Relaxed structures from a DFT study of HfI4 adsorbed on bare RuO2(110)

They can include metastable forms and reference structures, such as a clean host or a free molecule. Learned potentials proposed many of the starting structures, and made any amorphous part.

A slab (HfI4O72Ru36, net moment 8.6 μB), relaxed in r2SCAN+rVV10 with the first 36 atoms held:
113
Lattice="11.253 0 0 -4.1649 10.4539 0 0 0 30" pbc="T T F"
O 0 0 5
O 8.683 1.742 5
O 6.114 3.484 5
O 3.544 5.227 5
O 0.975 6.969 5
O -1.594 8.711 5
O 2.367 0.725 6.229
Ru 4.341 0.871 6.229
Ru 9.967 0.871 6.229
O 6.316 1.017 6.229
O -0.202 2.467 6.229
Ru 1.772 2.613 6.229
Ru 7.398 2.613 6.229
O 3.747 2.759 6.229
O 8.481 4.21 6.229
Ru -0.797 4.356 6.229
Ru 4.829 4.356 6.229
O 1.177 4.501 6.229
O 5.911 5.952 6.229
Ru 2.26 6.098 6.229
Ru 7.886 6.098 6.229
O -1.392 6.244 6.229
O 3.342 7.694 6.229
Ru -0.31 7.84 6.229
Ru 5.316 7.84 6.229
O 7.29 7.986 6.229
O 0.773 9.436 6.229
Ru -2.879 9.582 6.229
Ru 2.747 9.582 6.229
O 4.721 9.728 6.229
O 0 0 7.457
O 8.683 1.742 7.457
O 6.114 3.484 7.457
O 3.544 5.227 7.457
O 0.975 6.969 7.457
O -1.594 8.711 7.457
O 4.341 0.87 8.103
O 1.769 2.614 8.108
O -0.802 4.359 8.111
O 7.89 6.095 8.113
O 5.323 7.833 8.105
O 2.742 9.583 8.102
Ru 5.608 0.009 9.343
Ru 3.071 1.731 9.338
Ru 0.474 3.494 9.338
Ru 6.616 6.96 9.347
Ru 4.032 8.709 9.313
Ru 0 -0.001 9.413
O 1.973 0.146 9.374
O 6.705 1.593 9.372
Ru 8.681 1.741 9.412
O -0.599 1.891 9.382
O 4.142 3.336 9.384
Ru 6.116 3.482 9.413
O 8.091 3.632 9.377
O 1.569 5.081 9.374
Ru -2.082 5.227 9.361
Ru 3.543 5.226 9.412
O 5.522 5.371 9.387
O -1 6.821 9.379
Ru 0.976 6.967 9.396
O 2.952 7.113 9.367
O 7.682 8.564 9.38
Ru -1.599 8.71 9.399
O 0.377 8.858 9.377
O 5.112 10.306 9.376
O 1.773 2.605 10.542
O 4.336 0.866 10.61
O -0.803 4.372 10.616
O 7.905 6.098 10.617
O 5.308 7.838 10.557
O 2.743 9.577 10.551
O 8.675 1.742 11.329
O 6.128 3.477 11.326
O 3.537 5.229 11.349
O 0.988 6.957 11.309
O -1.612 8.711 11.312
O 7.077 10.451 11.348
Ru 1.781 2.588 12.388
Ru 5.292 7.836 12.408
Ru 2.754 9.585 12.4
O -0.181 2.451 12.543
Ru -0.788 4.316 12.545
O 1.196 4.46 12.536
O 5.894 5.962 12.543
Ru 7.848 6.09 12.546
Ru -0.267 7.896 12.491
O 7.247 7.984 12.541
O 0.804 9.447 12.536
O 2.352 0.711 12.588
Ru 4.34 0.872 12.598
O 6.327 0.991 12.569
O 3.727 2.746 12.568
O 8.49 4.22 12.627
Ru 4.834 4.336 12.641
Ru 2.263 6.061 12.624
O 3.321 7.698 12.627
Ru -2.919 9.579 12.607
O 4.695 9.708 12.622
Ru 9.95 0.876 12.667
Ru 7.404 2.611 12.659
O -1.391 6.239 12.76
O 11.203 0.002 13.749
O 3.563 5.202 13.735
O 8.678 1.744 13.79
O 6.121 3.469 13.764
O 0.882 6.913 13.88
O -1.61 8.6 13.863
Hf -0.878 7.009 14.874
I 4.393 0.912 15.212
I -0.528 4.12 15.293
I 7.565 6.26 15.299
I -0.233 7.873 17.357

A slab (HfI4O72Ru36, net moment 8.6 μB), relaxed in r2SCAN+rVV10 with the first 36 atoms held:
113
Lattice="11.253 0 0 -4.1649 10.4539 0 0 0 30" pbc="T T F"
O 0 0 5
O 8.683 1.742 5
O 6.114 3.484 5
O 3.544 5.227 5
O 0.975 6.969 5
O -1.594 8.711 5
O 2.367 0.725 6.229
Ru 4.341 0.871 6.229
Ru 9.967 0.871 6.229
O 6.316 1.017 6.229
O -0.202 2.467 6.229
Ru 1.772 2.613 6.229
Ru 7.398 2.613 6.229
O 3.747 2.759 6.229
O 8.481 4.21 6.229
Ru -0.797 4.356 6.229
Ru 4.829 4.356 6.229
O 1.177 4.501 6.229
O 5.911 5.952 6.229
Ru 2.26 6.098 6.229
Ru 7.886 6.098 6.229
O -1.392 6.244 6.229
O 3.342 7.694 6.229
Ru -0.31 7.84 6.229
Ru 5.316 7.84 6.229
O 7.29 7.986 6.229
O 0.773 9.436 6.229
Ru -2.879 9.582 6.229
Ru 2.747 9.582 6.229
O 4.721 9.728 6.229
O 0 0 7.457
O 8.683 1.742 7.457
O 6.114 3.484 7.457
O 3.544 5.227 7.457
O 0.975 6.969 7.457
O -1.594 8.711 7.457
O 4.346 0.868 8.113
O 1.781 2.609 8.105
O -0.8 4.36 8.102
O 7.887 6.099 8.103
O 5.314 7.843 8.108
O 2.742 9.585 8.111
Ru 3.072 1.731 9.347
Ru 0.49 3.485 9.313
Ru 9.156 5.24 9.343
Ru 6.617 6.96 9.338
Ru 4.018 8.72 9.338
Ru 0.001 0 9.413
Ru 5.628 -0.001 9.361
O 1.976 0.147 9.38
O 6.709 1.593 9.377
Ru 8.684 1.745 9.412
O -0.594 1.89 9.376
O 4.143 3.336 9.388
Ru 6.117 3.483 9.414
O 8.09 3.636 9.372
O 1.573 5.079 9.366
Ru 3.545 5.227 9.412
O 5.522 5.371 9.384
O -1.001 6.825 9.378
Ru 0.978 6.968 9.396
O 2.949 7.116 9.374
O 7.683 8.566 9.374
Ru -1.595 8.715 9.4
O 0.382 8.858 9.378
O 5.11 10.31 9.382
O 5.324 7.842 10.542
O 4.35 0.852 10.617
O 1.771 2.622 10.557
O -0.793 4.36 10.551
O 7.889 6.104 10.61
O 2.73 9.582 10.616
O -0.002 0.012 11.348
O 8.682 1.75 11.329
O 6.127 3.474 11.327
O 3.54 5.232 11.349
O 0.991 6.961 11.308
O -1.601 8.727 11.313
Ru 1.767 2.638 12.408
Ru -0.796 4.348 12.4
Ru 5.344 7.841 12.387
O 2.354 0.766 12.541
Ru 4.336 0.91 12.546
O 3.732 2.772 12.542
O -1.389 6.21 12.536
O 3.389 7.692 12.536
Ru -0.345 7.779 12.491
Ru 2.788 9.588 12.544
O 4.745 9.714 12.543
O 6.311 1.005 12.628
O -0.192 2.499 12.623
O 8.51 4.209 12.568
Ru 4.85 4.358 12.641
O 1.166 4.52 12.627
O 5.917 5.976 12.569
Ru 2.296 6.109 12.624
Ru 7.885 6.1 12.598
O 7.299 8.006 12.589
Ru -2.89 9.621 12.607
Ru 9.958 0.886 12.668
Ru 7.404 2.609 12.659
O 0.778 9.437 12.761
O 11.233 0.046 13.75
O 3.573 5.219 13.735
O 8.68 1.746 13.79
O 6.132 3.482 13.764
O 0.995 7.077 13.88
O -1.497 8.765 13.863
Hf 0.254 8.675 14.873
I 7.874 6.035 15.213
I 4.074 1.109 15.298
I 3.066 9.419 15.293
I -0.302 7.754 17.358

A slab (HfI4O72Ru36, net moment 8.6 μB), relaxed in r2SCAN+rVV10 with the first 36 atoms held:
113
Lattice="11.253 0 0 -4.1649 10.4539 0 0 0 30" pbc="T T F"
O 0 0 5
O 8.683 1.742 5
O 6.114 3.484 5
O 3.544 5.227 5
O 0.975 6.969 5
O -1.594 8.711 5
O 2.367 0.725 6.229
Ru 4.341 0.871 6.229
Ru 9.967 0.871 6.229
O 6.316 1.017 6.229
O -0.202 2.467 6.229
Ru 1.772 2.613 6.229
Ru 7.398 2.613 6.229
O 3.747 2.759 6.229
O 8.481 4.21 6.229
Ru -0.797 4.356 6.229
Ru 4.829 4.356 6.229
O 1.177 4.501 6.229
O 5.911 5.952 6.229
Ru 2.26 6.098 6.229
Ru 7.886 6.098 6.229
O -1.392 6.244 6.229
O 3.342 7.694 6.229
Ru -0.31 7.84 6.229
Ru 5.316 7.84 6.229
O 7.29 7.986 6.229
O 0.773 9.436 6.229
Ru -2.879 9.582 6.229
Ru 2.747 9.582 6.229
O 4.721 9.728 6.229
O 0 0 7.457
O 8.683 1.742 7.457
O 6.114 3.484 7.457
O 3.544 5.227 7.457
O 0.975 6.969 7.457
O -1.594 8.711 7.457
O 4.338 0.871 8.108
O 1.767 2.616 8.111
O -0.793 4.353 8.113
O 7.893 6.091 8.105
O 5.311 7.841 8.102
O 2.746 9.581 8.103
Ru 3.044 1.752 9.338
Ru -2.067 5.217 9.347
Ru 6.601 6.966 9.313
Ru 4.013 8.72 9.343
Ru 1.475 10.442 9.338
O 1.97 0.148 9.382
O 6.711 1.593 9.384
Ru 8.686 1.74 9.413
O -0.592 1.889 9.377
O 4.138 3.338 9.374
Ru 0.488 3.484 9.361
Ru 6.113 3.483 9.412
O 8.092 3.628 9.388
O 1.569 5.078 9.378
Ru 3.546 5.224 9.396
O 5.521 5.37 9.367
O -1.001 6.821 9.38
Ru 0.971 6.967 9.399
O 2.946 7.115 9.378
O 7.682 8.564 9.376
Ru -1.596 8.711 9.413
O 0.378 8.857 9.374
O 5.109 10.304 9.372
Ru 7.085 10.453 9.411
O 4.342 0.863 10.543
O 1.766 2.629 10.616
O -0.778 4.355 10.617
O 7.877 6.096 10.557
O 5.313 7.834 10.551
O 2.741 9.577 10.61
O 8.697 1.734 11.327
O 6.107 3.486 11.349
O 3.557 5.214 11.309
O 0.957 6.968 11.312
O -1.607 8.708 11.348
O 7.08 10.453 11.329
Ru 4.35 0.845 12.388
Ru 7.86 6.093 12.408
Ru 5.323 7.842 12.4
O 2.389 0.708 12.544
Ru 1.782 2.572 12.545
O 3.765 2.716 12.537
O 8.463 4.219 12.542
Ru -0.836 4.347 12.546
O -1.437 6.241 12.541
Ru 2.302 6.153 12.491
O 3.374 7.703 12.536
O 6.296 1.002 12.569
O -0.194 2.477 12.628
Ru 7.403 2.593 12.642
Ru 4.832 4.317 12.624
O 5.89 5.955 12.628
Ru -0.35 7.835 12.607
O 7.264 7.965 12.623
O 0.756 9.421 12.588
Ru 2.744 9.582 12.598
O 4.731 9.702 12.568
Ru 9.973 0.868 12.659
Ru -2.899 9.587 12.668
O 1.178 4.496 12.761
O 6.132 3.459 13.736
O -1.645 8.713 13.749
O 11.247 0.002 13.79
O 8.691 1.726 13.765
O 3.451 5.17 13.88
O 0.959 6.856 13.863
Hf 1.692 5.266 14.874
I 2.798 9.619 15.213
I 2.04 2.377 15.294
I -1.119 4.518 15.299
I 2.33 6.127 17.359

A slab (HfI4O72Ru36, net moment 4.8 μB), relaxed in rev-vdW-DF2 with the first 36 atoms held:
113
Lattice="11.316 0 0 -4.1882 10.5124 0 0 0 30.168" pbc="T T F"
O 0 0 5.028
O 8.732 1.752 5.028
O 6.148 3.503 5.028
O 3.564 5.256 5.028
O 0.981 7.008 5.028
O -1.603 8.76 5.028
O 2.38 0.729 6.264
Ru 4.365 0.876 6.264
Ru 10.023 0.876 6.264
O 6.351 1.023 6.264
O -0.203 2.481 6.264
Ru 1.782 2.628 6.264
Ru 7.439 2.628 6.264
O 3.768 2.775 6.264
O 8.528 4.234 6.264
Ru -0.802 4.38 6.264
Ru 4.856 4.38 6.264
O 1.184 4.526 6.264
O 5.944 5.985 6.264
Ru 2.273 6.132 6.264
Ru 7.93 6.132 6.264
O -1.4 6.279 6.264
O 3.361 7.737 6.264
Ru -0.312 7.884 6.264
Ru 5.346 7.884 6.264
O 7.331 8.031 6.264
O 0.777 9.489 6.264
Ru -2.895 9.636 6.264
Ru 2.762 9.636 6.264
O 4.747 9.783 6.264
O 0 0 7.499
O 8.732 1.752 7.499
O 6.148 3.503 7.499
O 3.564 5.256 7.499
O 0.981 7.008 7.499
O -1.603 8.76 7.499
O 4.369 0.875 8.163
O 1.783 2.628 8.158
O -0.804 4.381 8.163
O 7.927 6.134 8.162
O 5.346 7.885 8.167
O 2.766 9.635 8.162
O 1.979 0.143 9.425
O 6.754 1.612 9.43
Ru 3.075 1.755 9.373
O -0.602 1.89 9.43
O 4.167 3.368 9.43
Ru 0.491 3.502 9.373
O 8.127 3.645 9.43
O 1.586 5.114 9.425
Ru 9.208 5.266 9.386
O 5.545 5.396 9.431
O -1.003 6.87 9.427
Ru 0.983 7.006 9.441
Ru 6.648 7.002 9.387
O 2.963 7.149 9.424
O 7.731 8.621 9.423
Ru -1.605 8.764 9.441
Ru 4.046 8.768 9.387
O 0.381 8.9 9.427
O 5.148 10.373 9.43
Ru 1.485 10.504 9.387
Ru -0.001 0 9.457
Ru 8.733 1.753 9.453
Ru 6.148 3.504 9.453
Ru 3.566 5.258 9.458
O 4.369 0.881 10.591
O 1.783 2.629 10.612
O -0.803 4.377 10.59
O 7.915 6.128 10.633
O 5.347 7.885 10.602
O 2.778 9.643 10.633
O 11.298 0.003 11.406
O 8.738 1.744 11.383
O 6.143 3.514 11.383
O 3.585 5.256 11.407
O 1.021 6.982 11.363
O -1.641 8.789 11.363
Ru 4.367 0.877 12.464
Ru 1.783 2.63 12.496
Ru -0.8 4.382 12.463
O -1.38 6.272 12.51
Ru 5.348 7.886 12.482
O 0.759 9.5 12.514
O 2.401 0.749 12.62
O 6.324 1.011 12.609
O -0.188 2.51 12.644
O 3.754 2.748 12.644
O 8.558 4.248 12.607
O 1.166 4.511 12.622
Ru 7.955 6.14 12.602
O 3.377 7.747 12.622
Ru -0.311 7.886 12.557
O 7.318 8.024 12.624
Ru 2.741 9.631 12.603
Ru 10.002 0.877 12.71
Ru 7.441 2.629 12.694
Ru 4.88 4.382 12.71
O 5.97 6.026 12.675
Ru 2.286 6.126 12.674
Ru -2.908 9.646 12.672
O 4.726 9.745 12.673
O 0.006 0.025 13.755
O 8.71 1.741 13.803
O 6.174 3.519 13.804
O 3.561 5.235 13.755
O 0.93 7.009 13.892
O -1.553 8.762 13.885
I 8.424 6.188 15.3
Hf -0.308 7.896 15.289
I 2.301 9.574 15.3
I -1.147 9.839 17.089
I 0.523 6.02 17.159

A slab (HfI4O72Ru36, net moment 6.7 μB), relaxed in vdW-DF2 with the first 36 atoms held:
113
Lattice="11.6063 0 0 -4.2956 10.7821 0 0 0 30.942" pbc="T T F"
O 0 0 5.157
O 8.956 1.797 5.157
O 6.306 3.593 5.157
O 3.655 5.391 5.157
O 1.006 7.188 5.157
O -1.644 8.985 5.157
O 2.441 0.748 6.425
Ru 4.477 0.898 6.425
Ru 10.28 0.898 6.425
O 6.514 1.049 6.425
O -0.208 2.545 6.425
Ru 1.828 2.695 6.425
Ru 7.63 2.695 6.425
O 3.865 2.846 6.425
O 8.747 4.342 6.425
Ru -0.822 4.493 6.425
Ru 4.981 4.493 6.425
O 1.214 4.642 6.425
O 6.097 6.139 6.425
Ru 2.331 6.29 6.425
Ru 8.134 6.29 6.425
O -1.436 6.44 6.425
O 3.447 7.936 6.425
Ru -0.32 8.086 6.425
Ru 5.483 8.086 6.425
O 7.519 8.237 6.425
O 0.797 9.732 6.425
Ru -2.969 9.883 6.425
Ru 2.833 9.883 6.425
O 4.869 10.034 6.425
O 0 0 7.691
O 8.956 1.797 7.691
O 6.306 3.593 7.691
O 3.655 5.391 7.691
O 1.006 7.188 7.691
O -1.644 8.985 7.691
O 4.48 0.897 8.372
O 1.828 2.695 8.367
O -0.825 4.493 8.372
O 8.131 6.291 8.374
O 5.483 8.086 8.377
O 2.836 9.882 8.374
Ru 3.154 1.799 9.617
Ru 0.502 3.591 9.617
Ru 9.443 5.402 9.633
Ru 6.818 7.181 9.634
Ru 4.148 8.992 9.635
Ru 1.523 10.77 9.633
Ru 11.605 -0.001 9.701
O 2.031 0.149 9.666
O 6.925 1.649 9.673
Ru 8.956 1.798 9.699
O -0.617 1.941 9.674
O 4.272 3.45 9.674
Ru 6.306 3.593 9.699
O 8.338 3.742 9.672
O 1.625 5.241 9.666
Ru 3.657 5.392 9.702
O 5.69 5.537 9.675
O -1.032 7.043 9.671
Ru 1.009 7.184 9.685
O 3.04 7.335 9.667
O 7.926 8.838 9.666
Ru -1.648 8.989 9.685
O 0.393 9.13 9.671
O 5.277 10.636 9.675
O 4.479 0.9 10.871
O 1.828 2.695 10.893
O -0.823 4.491 10.871
O 8.119 6.285 10.916
O 5.484 8.086 10.886
O 2.847 9.887 10.916
O 8.956 1.791 11.675
O 6.307 3.6 11.675
O 3.669 5.392 11.698
O 1.041 7.162 11.654
O -1.679 9.011 11.652
O 7.298 10.781 11.697
Ru 4.476 0.899 12.784
Ru 1.828 2.696 12.82
Ru -0.82 4.492 12.784
O -1.417 6.434 12.85
Ru 5.484 8.086 12.805
Ru 8.156 6.299 12.939
Ru -0.32 8.087 12.866
O 0.778 9.739 12.854
Ru 2.813 9.873 12.941
O 2.462 0.763 12.959
Ru 10.261 0.898 13.043
O 6.479 1.033 12.957
O -0.194 2.574 12.977
Ru 7.631 2.695 13.037
O 3.85 2.817 12.977
O 8.784 4.359 12.956
Ru 5.002 4.493 13.044
O 1.194 4.628 12.959
O 6.12 6.179 13.012
Ru 2.349 6.277 13.011
O 3.46 7.939 12.964
O 7.508 8.234 12.964
Ru -2.988 9.897 13.01
O 4.848 9.994 13.01
O 0.003 0.028 14.122
O 3.653 5.363 14.123
O 8.931 1.789 14.164
O 6.331 3.602 14.164
O 0.916 7.201 14.282
O -1.559 8.972 14.275
I 8.594 6.362 15.745
Hf -0.321 8.091 15.704
I 2.401 9.803 15.742
I -1.174 10.067 17.58
I 0.526 6.198 17.658

A slab (HfI4O72Ru36, net moment 5 μB), relaxed in rev-vdW-DF2 with the first 36 atoms held:
113
Lattice="11.316 0 0 -4.1882 10.5124 0 0 0 30.168" pbc="T T F"
O 0 0 5.028
O 8.732 1.752 5.028
O 6.148 3.503 5.028
O 3.564 5.256 5.028
O 0.981 7.008 5.028
O -1.603 8.76 5.028
O 2.38 0.729 6.264
Ru 4.365 0.876 6.264
Ru 10.023 0.876 6.264
O 6.351 1.023 6.264
O -0.203 2.481 6.264
Ru 1.782 2.628 6.264
Ru 7.439 2.628 6.264
O 3.768 2.775 6.264
O 8.528 4.234 6.264
Ru -0.802 4.38 6.264
Ru 4.856 4.38 6.264
O 1.184 4.526 6.264
O 5.944 5.985 6.264
Ru 2.273 6.132 6.264
Ru 7.93 6.132 6.264
O -1.4 6.279 6.264
O 3.361 7.737 6.264
Ru -0.312 7.884 6.264
Ru 5.346 7.884 6.264
O 7.331 8.031 6.264
O 0.777 9.489 6.264
Ru -2.895 9.636 6.264
Ru 2.762 9.636 6.264
O 4.747 9.783 6.264
O 0 0 7.499
O 8.732 1.752 7.499
O 6.148 3.503 7.499
O 3.564 5.256 7.499
O 0.981 7.008 7.499
O -1.603 8.76 7.499
O 4.362 0.88 8.167
O 1.778 2.631 8.17
O -0.798 4.377 8.171
O 7.938 6.128 8.164
O 5.346 7.886 8.161
O 2.763 9.638 8.161
Ru 11.314 0 9.448
O 1.978 0.141 9.431
O 6.753 1.61 9.432
Ru 8.735 1.749 9.448
Ru 3.06 1.762 9.389
O -0.601 1.893 9.43
O 4.167 3.366 9.424
Ru 0.492 3.505 9.407
O 8.131 3.64 9.434
O 1.584 5.115 9.426
Ru -2.079 5.246 9.395
Ru 3.567 5.255 9.438
O 5.549 5.394 9.415
O -1 6.868 9.429
Ru 0.977 7.008 9.437
Ru 6.64 7.006 9.368
O 2.959 7.15 9.424
O 7.732 8.62 9.428
Ru 4.039 8.768 9.389
O 0.377 8.901 9.419
O 5.145 10.37 9.426
Ru 1.481 10.504 9.385
Ru 6.149 3.503 9.45
Ru -1.604 8.761 9.453
O 4.366 0.866 10.585
O 1.776 2.645 10.649
O -0.783 4.38 10.648
O 7.925 6.129 10.6
O 5.337 7.877 10.594
O 2.755 9.627 10.641
O 8.737 1.748 11.376
O 6.145 3.5 11.396
O 3.592 5.241 11.364
O 0.956 7.023 11.363
O -1.614 8.761 11.398
O -4.186 10.511 11.379
Ru 4.371 0.848 12.458
Ru 7.906 6.124 12.478
Ru 2.311 6.186 12.544
Ru 5.349 7.888 12.47
O 2.408 0.716 12.582
O 6.324 1 12.597
Ru 1.794 2.585 12.604
O 3.77 2.725 12.578
O 8.512 4.247 12.576
Ru -0.842 4.374 12.6
O -1.442 6.26 12.58
O 3.392 7.759 12.585
O 7.307 8.001 12.637
O 0.783 9.482 12.637
Ru 2.765 9.635 12.633
O 4.752 9.755 12.591
Ru 10.031 0.88 12.695
O -0.19 2.503 12.666
Ru 7.442 2.607 12.672
Ru 4.852 4.343 12.669
O 5.925 6 12.653
Ru -0.343 7.874 12.662
Ru -2.912 9.639 12.688
O 1.181 4.52 12.752
O 6.147 3.482 13.749
O -1.636 8.732 13.75
O 8.721 1.732 13.786
O 7.125 10.51 13.8
O 3.466 5.181 13.919
O 0.951 6.899 13.911
Hf 1.688 5.279 14.905
I -1.131 4.534 15.35
I 2.879 9.748 15.265
I 2.038 2.387 15.35
I 2.364 6.22 17.362

A slab (HfI4O72Ru36, net moment 6.8 μB), relaxed in vdW-DF2 with the first 36 atoms held:
113
Lattice="11.6063 0 0 -4.2956 10.7821 0 0 0 30.942" pbc="T T F"
O 0 0 5.157
O 8.956 1.797 5.157
O 6.306 3.593 5.157
O 3.655 5.391 5.157
O 1.006 7.188 5.157
O -1.644 8.985 5.157
O 2.441 0.748 6.425
Ru 4.477 0.898 6.425
Ru 10.28 0.898 6.425
O 6.514 1.049 6.425
O -0.208 2.545 6.425
Ru 1.828 2.695 6.425
Ru 7.63 2.695 6.425
O 3.865 2.846 6.425
O 8.747 4.342 6.425
Ru -0.822 4.493 6.425
Ru 4.981 4.493 6.425
O 1.214 4.642 6.425
O 6.097 6.139 6.425
Ru 2.331 6.29 6.425
Ru 8.134 6.29 6.425
O -1.436 6.44 6.425
O 3.447 7.936 6.425
Ru -0.32 8.086 6.425
Ru 5.483 8.086 6.425
O 7.519 8.237 6.425
O 0.797 9.732 6.425
Ru -2.969 9.883 6.425
Ru 2.833 9.883 6.425
O 4.869 10.034 6.425
O 0 0 7.691
O 8.956 1.797 7.691
O 6.306 3.593 7.691
O 3.655 5.391 7.691
O 1.006 7.188 7.691
O -1.644 8.985 7.691
O 4.474 0.901 8.375
O 1.824 2.697 8.381
O -0.82 4.49 8.383
O 8.14 6.286 8.373
O 5.483 8.087 8.37
O 2.834 9.885 8.373
Ru 3.138 1.807 9.632
Ru -2.132 5.381 9.64
Ru 6.81 7.186 9.61
Ru 4.141 8.994 9.636
Ru 1.52 10.772 9.631
Ru 11.604 0 9.693
O 2.03 0.148 9.675
O 6.924 1.648 9.675
Ru 8.958 1.794 9.694
O -0.614 1.945 9.675
O 4.27 3.448 9.665
Ru 0.505 3.595 9.657
Ru 6.305 3.593 9.693
O 8.342 3.736 9.68
O 1.622 5.243 9.67
Ru 3.659 5.388 9.679
O 5.693 5.536 9.657
O -1.027 7.04 9.671
Ru 1.002 7.188 9.68
O 3.036 7.336 9.667
O 7.927 8.838 9.669
Ru -1.645 8.985 9.696
O 0.389 9.131 9.663
O 5.274 10.633 9.668
O 4.478 0.888 10.866
O 1.821 2.715 10.934
O -0.801 4.492 10.933
O 8.128 6.286 10.88
O 5.473 8.079 10.876
O 2.825 9.874 10.922
O 3.678 5.377 11.649
O 8.962 1.789 11.667
O 6.296 3.591 11.686
O 0.986 7.198 11.654
O -1.654 8.98 11.686
O 7.308 10.781 11.669
Ru 4.481 0.87 12.777
Ru 8.109 6.279 12.798
Ru 5.486 8.086 12.793
O 2.467 0.731 12.92
O 6.483 1.027 12.934
Ru 1.837 2.646 12.936
O 3.866 2.795 12.923
O 8.727 4.352 12.913
Ru -0.868 4.482 12.932
Ru 2.376 6.348 12.854
O -1.478 6.421 12.922
O 3.475 7.953 12.914
O 4.875 9.998 12.941
Ru 10.286 0.895 13.034
O -0.198 2.562 13.004
Ru 7.628 2.673 13.001
Ru 4.98 4.451 13.012
O 6.076 6.153 12.986
Ru -0.359 8.078 12.996
O 7.491 8.203 12.97
O 0.795 9.724 12.972
Ru -2.987 9.881 13.025
Ru 2.831 9.881 12.974
O 1.213 4.635 13.147
O 8.949 1.772 14.139
O 6.305 3.577 14.111
O -1.681 8.965 14.114
O 7.306 10.778 14.162
O 3.547 5.342 14.309
O 1.01 7.07 14.294
Hf 1.758 5.45 15.319
I 2.939 10.018 15.687
I 2.106 2.466 15.793
I -1.147 4.671 15.789
I 2.444 6.432 17.82
